Relaxed structures from a DFT study of CHC adsorbed on Si-terminated Mo3Si(110)

They can include metastable forms and reference structures, such as a clean host or a free molecule. Learned potentials proposed many of the starting structures, and made any amorphous part.

A slab (C2HMo48Si24), relaxed in rev-vdW-DF2 with the first 32 atoms held:
75
Lattice="11.9807 0 0 -3.9936 11.2955 0 0 0 22.5" pbc="T T F"
Si 5.99 0 6
Si 9.984 1.412 6
Si 1.997 2.824 6
Si 5.99 4.236 6
Si -1.997 5.648 6
Si 1.997 7.06 6
Si 5.99 8.472 6
Si -1.997 9.884 6
Mo 0.499 0.706 6.865
Mo 3.494 0.706 6.865
Mo -0.499 3.53 6.865
Mo 8.486 3.53 6.865
Mo 4.493 6.354 6.865
Mo 7.488 6.354 6.865
Mo 0.499 9.178 6.865
Mo 3.494 9.178 6.865
Mo 7.987 0.706 7.729
Mo 5.99 2.118 7.729
Mo 3.994 3.53 7.729
Mo 1.997 4.942 7.729
Mo 0 6.354 7.729
Mo -1.997 7.766 7.729
Mo 7.987 9.178 7.729
Mo 5.99 10.589 7.729
Mo 1.498 2.118 8.594
Mo 10.483 2.118 8.594
Mo 6.489 4.942 8.594
Mo 9.485 4.942 8.594
Mo 2.496 7.766 8.594
Mo 5.491 7.766 8.594
Mo -1.498 10.589 8.594
Mo 1.498 10.589 8.594
Si 0.009 0.011 9.438
Si 3.987 1.397 9.442
Si 7.997 2.837 9.44
Si 0.001 4.236 9.419
Si 4.004 5.667 9.443
Si 7.972 7.05 9.441
Si 0.005 8.476 9.431
Si 3.99 9.873 9.431
Mo 9.42 0.619 10.321
Mo 6.553 0.795 10.322
Mo 5.438 3.445 10.321
Mo 2.554 3.608 10.308
Mo -1.468 6.409 10.313
Mo -2.545 9.096 10.312
Mo 6.544 9.263 10.321
Mo 1.457 6.295 10.363
Mo 9.976 3.529 11.148
Mo 2.015 9.2 11.137
Mo 2 0.704 11.164
Mo -0.007 2.094 11.163
Mo 7.985 4.93 11.179
Mo 5.991 6.354 11.164
Mo 4.004 7.792 11.177
Mo 0.006 10.597 11.169
Mo 0.361 4.796 12.047
Mo 4.439 2.059 12.11
Mo 7.532 2.183 12.115
Mo 3.547 5.015 12.079
Mo 8.434 7.7 12.09
Mo -0.412 7.844 12.087
Mo 4.455 10.532 12.122
Mo 7.551 10.649 12.104
Si 6.037 0.069 12.69
Si 9.939 1.345 12.688
Si 2.029 2.906 12.694
Si 5.929 4.17 12.693
Si 6.05 8.541 12.697
Si -2.023 9.8 12.703
Si -1.979 5.751 12.812
Si 2.047 7.028 12.799
C -0.247 6.072 13.574
C 0.578 7.134 14.008
H 0.437 7.789 14.875

A slab (C2HMo48Si24), relaxed in rev-vdW-DF2 with the first 32 atoms held:
75
Lattice="11.9807 0 0 -3.9936 11.2955 0 0 0 22.5" pbc="T T F"
Si 5.99 0 6
Si 9.984 1.412 6
Si 1.997 2.824 6
Si 5.99 4.236 6
Si -1.997 5.648 6
Si 1.997 7.06 6
Si 5.99 8.472 6
Si -1.997 9.884 6
Mo 0.499 0.706 6.865
Mo 3.494 0.706 6.865
Mo -0.499 3.53 6.865
Mo 8.486 3.53 6.865
Mo 4.493 6.354 6.865
Mo 7.488 6.354 6.865
Mo 0.499 9.178 6.865
Mo 3.494 9.178 6.865
Mo 7.987 0.706 7.729
Mo 5.99 2.118 7.729
Mo 3.994 3.53 7.729
Mo 1.997 4.942 7.729
Mo 0 6.354 7.729
Mo -1.997 7.766 7.729
Mo 7.987 9.178 7.729
Mo 5.99 10.589 7.729
Mo 1.498 2.118 8.594
Mo 10.483 2.118 8.594
Mo 6.489 4.942 8.594
Mo 9.485 4.942 8.594
Mo 2.496 7.766 8.594
Mo 5.491 7.766 8.594
Mo -1.498 10.589 8.594
Mo 1.498 10.589 8.594
Si 0.01 0.012 9.437
Si 3.987 1.397 9.422
Si 7.991 2.824 9.43
Si -0.012 4.221 9.444
Si 3.998 5.664 9.438
Si 7.98 7.047 9.431
Si 0.009 8.486 9.439
Si 3.979 9.872 9.432
Mo 9.428 0.629 10.309
Mo 5.439 3.469 10.313
Mo 2.558 3.601 10.316
Mo 1.431 6.273 10.32
Mo -1.44 6.439 10.319
Mo -2.552 9.09 10.322
Mo 6.554 9.256 10.319
Mo 6.539 0.779 10.353
Mo 1.984 0.698 11.17
Mo -0.004 2.117 11.159
Mo 9.969 3.522 11.171
Mo 7.981 4.949 11.156
Mo 6 6.364 11.167
Mo 3.996 7.764 11.158
Mo 1.989 9.163 11.172
Mo 0.004 10.597 11.154
Mo 4.441 2.059 12.075
Mo 7.53 2.205 12.144
Mo 0.456 4.876 12.107
Mo 3.525 5.043 12.074
Mo 8.449 7.704 12.113
Mo -0.459 7.827 12.115
Mo 4.475 10.487 12.063
Mo 7.532 10.652 12.111
Si 9.945 1.337 12.69
Si 2.041 2.887 12.692
Si -1.951 5.708 12.688
Si 1.94 6.99 12.697
Si 6.052 8.532 12.694
Si -2.035 9.821 12.693
Si 5.926 4.263 12.781
Si 2.066 11.264 12.752
C 5.854 2.63 13.589
C 6.44 1.421 13.997
H 6.937 1.239 14.958

A slab (C2HMo48Si24), relaxed in rev-vdW-DF2 with the first 32 atoms held:
75
Lattice="11.9807 0 0 -3.9936 11.2955 0 0 0 22.5" pbc="T T F"
Si 5.99 0 6
Si 9.984 1.412 6
Si 1.997 2.824 6
Si 5.99 4.236 6
Si -1.997 5.648 6
Si 1.997 7.06 6
Si 5.99 8.472 6
Si -1.997 9.884 6
Mo 0.499 0.706 6.865
Mo 3.494 0.706 6.865
Mo -0.499 3.53 6.865
Mo 8.486 3.53 6.865
Mo 4.493 6.354 6.865
Mo 7.488 6.354 6.865
Mo 0.499 9.178 6.865
Mo 3.494 9.178 6.865
Mo 7.987 0.706 7.729
Mo 5.99 2.118 7.729
Mo 3.994 3.53 7.729
Mo 1.997 4.942 7.729
Mo 0 6.354 7.729
Mo -1.997 7.766 7.729
Mo 7.987 9.178 7.729
Mo 5.99 10.589 7.729
Mo 1.498 2.118 8.594
Mo 10.483 2.118 8.594
Mo 6.489 4.942 8.594
Mo 9.485 4.942 8.594
Mo 2.496 7.766 8.594
Mo 5.491 7.766 8.594
Mo -1.498 10.589 8.594
Mo 1.498 10.589 8.594
Si 0.005 0.016 9.438
Si 3.986 1.399 9.431
Si 7.996 2.838 9.439
Si -0.015 4.224 9.432
Si 4.004 5.66 9.437
Si 7.981 7.045 9.422
Si 0.004 8.472 9.43
Si 3.982 9.869 9.444
Mo 9.418 0.626 10.32
Mo 6.547 0.791 10.319
Mo 5.435 3.442 10.322
Mo 2.56 3.609 10.319
Mo 1.441 6.277 10.309
Mo -2.548 9.116 10.313
Mo 6.551 9.249 10.316
Mo -1.448 6.426 10.353
Mo 2.007 0.716 11.167
Mo 0.003 2.116 11.158
Mo 9.977 3.515 11.173
Mo 7.991 4.949 11.153
Mo 5.977 6.345 11.17
Mo 3.99 7.765 11.159
Mo 1.982 9.17 11.171
Mo -0.006 10.596 11.156
Mo 4.455 2.056 12.113
Mo 7.529 2.179 12.115
Mo 0.481 4.839 12.063
Mo 3.538 5.004 12.111
Mo 8.435 7.706 12.075
Mo -0.456 7.852 12.143
Mo 4.449 10.524 12.107
Mo 7.519 10.69 12.074
Si 6.036 0.06 12.688
Si 9.927 1.342 12.697
Si 2.058 2.884 12.694
Si 5.952 4.173 12.693
Si 1.958 6.985 12.69
Si 6.034 8.535 12.692
Si -1.928 5.616 12.753
Si -2.061 9.91 12.781
C -2.133 8.276 13.588
C -1.545 7.067 13.997
H -1.045 6.886 14.956

A slab (C2HMo48Si24), relaxed in rev-vdW-DF2 with the first 32 atoms held:
75
Lattice="11.9807 0 0 -3.9936 11.2955 0 0 0 22.5" pbc="T T F"
Si 5.99 0 6
Si 9.984 1.412 6
Si 1.997 2.824 6
Si 5.99 4.236 6
Si -1.997 5.648 6
Si 1.997 7.06 6
Si 5.99 8.472 6
Si -1.997 9.884 6
Mo 0.499 0.706 6.865
Mo 3.494 0.706 6.865
Mo -0.499 3.53 6.865
Mo 8.486 3.53 6.865
Mo 4.493 6.354 6.865
Mo 7.488 6.354 6.865
Mo 0.499 9.178 6.865
Mo 3.494 9.178 6.865
Mo 7.987 0.706 7.729
Mo 5.99 2.118 7.729
Mo 3.994 3.53 7.729
Mo 1.997 4.942 7.729
Mo 0 6.354 7.729
Mo -1.997 7.766 7.729
Mo 7.987 9.178 7.729
Mo 5.99 10.589 7.729
Mo 1.498 2.118 8.594
Mo 10.483 2.118 8.594
Mo 6.489 4.942 8.594
Mo 9.485 4.942 8.594
Mo 2.496 7.766 8.594
Mo 5.491 7.766 8.594
Mo -1.498 10.589 8.594
Mo 1.498 10.589 8.594
Si 0.005 0.007 9.442
Si 3.992 1.405 9.446
Si 7.991 2.826 9.423
Si -0.011 4.227 9.43
Si 4.003 5.662 9.42
Si 0.006 8.484 9.435
Si 3.991 9.877 9.431
Si 7.962 7.054 9.463
Mo 9.428 0.624 10.311
Mo 6.551 0.783 10.312
Mo 2.55 3.618 10.312
Mo 1.434 6.269 10.315
Mo -1.453 6.449 10.32
Mo -2.55 9.103 10.3
Mo 5.44 3.46 10.361
Mo 6.551 9.244 10.352
Mo 10 3.51 11.147
Mo 8.024 4.915 11.096
Mo 3.958 7.772 11.106
Mo 2.005 0.711 11.166
Mo 0.022 2.126 11.161
Mo 5.958 6.338 11.193
Mo 1.984 9.193 11.157
Mo -0.012 10.587 11.171
Mo 4.468 2.077 12.112
Mo 7.562 2.167 12.095
Mo 0.46 4.883 12.105
Mo 3.536 5.038 12.058
Mo -0.475 7.827 12.108
Mo 4.432 10.539 12.108
Mo 7.545 10.665 12.088
Mo 8.409 7.577 12.154
Si 6.03 0.071 12.692
Si 9.957 1.342 12.685
Si 2.061 2.902 12.697
Si -1.946 5.67 12.693
Si 1.949 7.02 12.679
Si -2.072 9.783 12.698
Si 6.072 4.094 12.821
Si 5.995 8.661 12.809
C 6.654 6.947 13.202
C 5.822 5.829 13.499
H 4.911 6.026 14.104
